Relaxed structures: P-4m2 AlInAs2(100) [zincblende (110)] on P3121 B2O3(01-11)

3 cells of AlInAs2(100) on 2 of B2O3(01-11), with [010] along [2-1-10]; the film is strained by +4.4% and +1.8% in the plane and −1.7% along its normal. The learned potential PET-MAD placed the film on the substrate, for up to three pairs of terminations. DFT then relaxed up to 6 Å on each side of the interface, with the rest of the substrate held and the rest of the film rigid, and the same atoms of each slab alone.

The strained slab of P-4m2 AlInAs2(100) [zincblende (110)] alone (18 Al, 36 As and 18 In atoms), relaxed in r2SCAN+rVV10:
72
Lattice="4.3238 0 0 0 18.0125 0 0 0 35.84" pbc="T T F"
As 3.663 5.27 6.503
As 3.663 11.275 6.503
As 3.663 17.279 6.503
Al 1.501 0.316 7.235
Al 1.501 6.321 7.235
Al 1.501 12.325 7.235
In 3.664 3.741 8.681
In 3.664 9.745 8.682
In 3.664 15.75 8.682
As 1.502 2.172 8.83
As 1.502 8.176 8.829
As 1.502 14.18 8.83
As 3.665 5.368 10.805
As 3.665 11.372 10.805
As 3.665 17.376 10.805
Al 1.503 0.714 10.857
Al 1.503 6.719 10.857
Al 1.503 12.722 10.857
As 1.502 2.138 12.876
In 3.663 3.719 12.874
As 1.502 8.142 12.876
In 3.663 9.723 12.874
As 1.502 14.146 12.876
In 3.663 15.727 12.874
Al 1.502 0.721 14.912
As 3.665 5.399 14.91
Al 1.502 6.725 14.912
As 3.665 11.403 14.91
Al 1.502 12.729 14.912
As 3.665 17.407 14.91
As 1.502 2.138 16.947
In 3.663 3.719 16.946
As 1.502 8.142 16.947
In 3.663 9.723 16.946
As 1.502 14.146 16.947
In 3.663 15.727 16.946
Al 1.502 0.721 18.983
As 3.665 5.399 18.981
Al 1.502 6.725 18.983
As 3.665 11.403 18.981
Al 1.502 12.729 18.983
As 3.665 17.407 18.981
As 1.502 2.138 21.018
In 3.663 3.719 21.017
As 1.502 8.142 21.018
In 3.663 9.723 21.017
As 1.502 14.146 21.018
In 3.663 15.727 21.017
Al 1.502 0.721 23.054
As 3.665 5.399 23.052
Al 1.502 6.725 23.054
As 3.665 11.403 23.052
Al 1.502 12.729 23.054
As 3.665 17.407 23.052
As 1.508 2.11 25.097
In 3.669 3.705 25.063
As 1.508 8.114 25.097
In 3.669 9.709 25.063
As 1.508 14.118 25.097
In 3.669 15.713 25.063
As 3.671 5.396 27.144
As 3.671 11.4 27.144
As 3.671 17.404 27.144
Al 1.51 0.713 27.183
Al 1.51 6.717 27.183
Al 1.51 12.721 27.183
In 3.668 3.281 28.675
In 3.668 9.286 28.675
In 3.668 15.29 28.675
As 1.509 1.95 29.308
As 1.509 7.955 29.308
As 1.509 13.959 29.308

The interface (18 Al, 36 As, 60 B, 18 In and 90 O atoms), relaxed in r2SCAN+rVV10:
222
Lattice="4.3238 0 0 0 18.0125 0 0 0 56" pbc="T T F"
O 2.57 7.676 7.328
O 0.408 16.682 7.328
O 0.463 1.024 7.617
O 2.625 10.03 7.617
B 1.991 8.814 7.774
B 4.153 17.82 7.774
O 4.031 5.937 7.855
O 1.869 14.944 7.855
O 1.55 4.587 8.162
B 0.189 4.744 8.241
O 3.712 13.593 8.162
B 2.351 13.751 8.241
B 3.13 6.854 8.276
B 0.968 15.86 8.276
B 2.34 3.559 8.576
O 3.711 3.671 8.563
O 0.888 8.745 8.609
B 0.178 12.565 8.576
O 1.549 12.678 8.563
O 3.05 17.751 8.609
B 0.723 1.622 8.828
B 2.885 10.628 8.828
O 1.826 2.389 9.036
O 3.988 11.395 9.036
O 2.824 7.083 9.608
O 0.662 16.089 9.608
B 3.348 0.27 9.829
B 1.186 9.276 9.829
O 0.051 1.181 9.955
O 2.213 10.187 9.955
O 0.146 5.863 10.756
B 3.411 6.724 10.79
O 2.308 14.869 10.756
B 1.249 15.73 10.79
O 0.484 8.847 10.914
O 2.646 17.853 10.914
O 1.846 4.427 11.375
O 4.008 13.433 11.375
O 3.703 3.112 11.817
B 0.813 5.228 11.765
O 1.541 12.118 11.817
B 2.975 14.235 11.765
B 2.342 3.252 11.858
B 0.18 12.258 11.858
O 2.838 7.156 11.967
O 0.677 16.162 11.967
B 2.959 0.071 12.223
B 0.172 2.049 12.152
O 1.535 2.202 12.206
B 0.797 9.078 12.223
B 2.334 11.055 12.152
O 3.697 11.209 12.206
O 4 0.864 12.617
O 1.838 9.87 12.617
O 0.524 5.508 13.075
O 2.686 14.514 13.075
B 3.355 7.589 13.166
O 0.103 8.443 13.223
B 1.193 16.595 13.166
O 2.265 17.449 13.223
O 2.265 4.308 14.167
B 1.193 5.161 14.223
O 0.103 13.314 14.167
B 3.355 14.168 14.223
O 2.686 7.243 14.314
O 0.524 16.249 14.314
O 4 2.881 14.773
O 1.838 11.887 14.773
O 1.535 1.542 15.184
B 0.172 1.696 15.238
B 2.959 3.673 15.166
O 3.697 10.548 15.184
B 2.334 10.702 15.238
B 0.797 12.679 15.166
O 0.647 5.597 15.398
O 2.809 14.603 15.398
B 2.334 0.492 15.558
O 3.697 0.645 15.611
B 2.959 7.521 15.629
B 0.172 9.498 15.558
O 1.535 9.652 15.611
B 0.797 16.527 15.629
O 4 8.313 16.023
O 1.838 17.319 16.023
O 2.686 3.951 16.481
O 0.524 12.957 16.481
B 1.193 6.032 16.572
O 2.265 6.886 16.629
B 3.355 15.039 16.572
O 0.103 15.892 16.629
O 0.103 2.751 17.572
B 3.355 3.604 17.629
O 2.265 11.757 17.572
B 1.193 12.611 17.629
O 0.524 5.686 17.72
O 2.686 14.692 17.72
O 1.838 1.324 18.178
O 4 10.33 18.178
B 2.332 0.133 18.649
B 0.76 2.066 18.551
O 1.54 8.992 18.589
B 2.926 11.082 18.555
O 3.697 17.988 18.574
B 0.174 9.146 18.656
O 2.832 4.043 18.819
O 0.667 13.043 18.826
B 2.34 7.936 18.943
B 0.174 16.932 18.93
B 0.812 5.961 19.034
O 3.703 8.082 18.993
B 2.977 14.958 19.036
O 1.535 17.076 18.97
O 1.847 6.761 19.43
O 4.01 15.76 19.43
O 0.439 2.28 19.87
O 2.603 11.314 19.868
B 3.407 4.458 19.996
O 0.146 5.319 20.042
B 1.248 13.456 20.005
O 2.312 14.315 20.046
O 2.192 0.967 20.795
B 1.16 1.87 20.943
O 0.031 10.043 20.861
B 3.304 10.93 20.969
O 2.812 4.085 21.169
O 0.647 13.101 21.187
O 3.978 17.754 21.702
O 1.806 8.838 21.818
B 2.884 0.524 21.908
B 0.697 9.615 21.996
O 0.89 2.406 22.172
O 3.678 7.523 22.234
B 2.305 7.642 22.218
O 2.977 11.468 22.185
O 1.534 16.487 22.195
B 0.162 16.591 22.187
B 3.132 4.309 22.496
B 0.157 6.437 22.524
B 0.929 13.344 22.517
O 1.521 6.593 22.582
B 2.328 15.421 22.564
O 3.693 15.571 22.618
O 4.014 5.24 22.913
B 2.01 2.337 22.979
O 1.843 14.231 22.97
O 2.666 1.131 23.118
B 4.037 11.402 23.069
O 0.408 10.212 23.195
O 2.594 3.468 23.435
O 0.3 12.58 23.481
As 2.375 17.325 25.846
As 2.385 5.44 25.907
As 2.534 11.319 25.855
In 0.373 12.71 26.321
In 0.207 0.664 26.439
In 0.225 6.732 26.551
As 0.239 2.781 27.972
Al 2.401 4.129 27.976
Al 2.484 10.148 28.007
As 0.256 14.77 27.956
Al 2.404 16.107 27.979
As 0.309 8.837 28.052
In 0.253 1.091 30.062
As 2.423 5.501 30.073
In 0.267 7.095 30.084
As 2.415 11.532 30.078
In 0.25 13.114 30.057
As 2.418 17.506 30.06
As 0.248 2.774 32.106
Al 2.409 4.1 32.108
As 0.248 8.778 32.106
Al 2.409 10.104 32.108
As 0.248 14.783 32.106
Al 2.409 16.108 32.108
In 0.246 1.094 34.142
As 2.409 5.517 34.143
In 0.246 7.098 34.142
As 2.409 11.521 34.143
In 0.246 13.102 34.142
As 2.409 17.525 34.143
As 0.248 2.774 36.177
Al 2.409 4.1 36.179
As 0.248 8.778 36.177
Al 2.409 10.104 36.179
As 0.248 14.783 36.177
Al 2.409 16.108 36.179
In 0.246 1.094 38.213
As 2.409 5.517 38.215
In 0.246 7.098 38.213
As 2.409 11.521 38.215
In 0.246 13.102 38.213
As 2.409 17.525 38.215
As 0.248 2.774 40.248
As 0.248 8.778 40.248
As 0.248 14.783 40.248
Al 2.409 4.1 40.25
Al 2.409 10.104 40.25
Al 2.409 16.108 40.25
In 0.246 1.094 42.284
As 2.409 5.517 42.286
In 0.246 7.098 42.284
As 2.409 11.521 42.286
In 0.246 13.102 42.284
As 2.409 17.525 42.286
As 0.249 2.748 44.345
Al 2.41 4.088 44.3
As 0.249 8.752 44.345
Al 2.41 10.092 44.3
As 0.249 14.756 44.345
Al 2.41 16.096 44.3
As 2.418 5.547 46.316
As 2.418 11.552 46.316
As 2.418 17.556 46.316
In 0.257 1.114 46.462
In 0.257 7.118 46.462
In 0.257 13.122 46.462
Al 2.41 3.716 47.921
Al 2.41 9.72 47.921
Al 2.41 15.724 47.921
As 0.252 2.659 48.628
As 0.252 8.664 48.628
As 0.252 14.668 48.628

The strained slab of P-4m2 AlInAs2(100) [zincblende (110)] alone (18 Al, 36 As and 18 In atoms), relaxed in r2SCAN+rVV10:
72
Lattice="4.3238 0 0 0 18.0125 0 0 0 35.84" pbc="T T F"
As 2.39 5.357 6.529
As 2.39 11.361 6.529
As 2.39 17.366 6.528
In 0.228 0.68 7.153
In 0.228 6.684 7.153
In 0.228 12.688 7.153
As 0.23 2.794 8.682
Al 2.392 4.13 8.658
As 0.23 8.798 8.682
Al 2.392 10.134 8.658
As 0.23 14.802 8.682
Al 2.392 16.138 8.658
As 2.392 5.518 10.746
As 2.392 11.522 10.746
As 2.392 17.526 10.746
In 0.23 1.103 10.757
In 0.23 7.107 10.757
In 0.23 13.111 10.757
As 0.23 2.79 12.784
Al 2.39 4.115 12.786
As 0.23 8.794 12.784
Al 2.39 10.12 12.786
As 0.23 14.798 12.784
Al 2.39 16.124 12.786
In 0.227 1.109 14.82
As 2.391 5.532 14.822
In 0.227 7.113 14.82
As 2.391 11.537 14.822
In 0.227 13.118 14.82
As 2.391 17.541 14.822
As 0.23 2.79 16.855
Al 2.39 4.115 16.858
As 0.23 8.794 16.855
Al 2.39 10.12 16.858
As 0.23 14.798 16.855
Al 2.39 16.124 16.858
In 0.227 1.109 18.891
As 2.391 5.532 18.893
In 0.227 7.113 18.891
As 2.391 11.537 18.893
In 0.227 13.118 18.891
As 2.391 17.541 18.893
As 0.23 2.79 20.927
Al 2.39 4.115 20.929
As 0.23 8.794 20.927
Al 2.39 10.12 20.929
As 0.23 14.798 20.927
Al 2.39 16.124 20.929
In 0.227 1.109 22.962
As 2.391 5.532 22.964
In 0.227 7.113 22.962
As 2.391 11.537 22.964
In 0.227 13.118 22.962
As 2.391 17.541 22.964
As 0.231 2.763 25.023
Al 2.392 4.103 24.979
As 0.231 8.767 25.023
Al 2.392 10.107 24.979
As 0.231 14.771 25.023
Al 2.392 16.111 24.979
As 2.399 5.563 26.994
As 2.399 11.567 26.994
As 2.399 17.571 26.994
In 0.238 1.129 27.14
In 0.238 7.133 27.14
In 0.238 13.138 27.14
Al 2.392 3.731 28.599
Al 2.392 9.735 28.599
Al 2.392 15.739 28.599
As 0.233 2.675 29.307
As 0.233 8.679 29.307
As 0.233 14.683 29.307
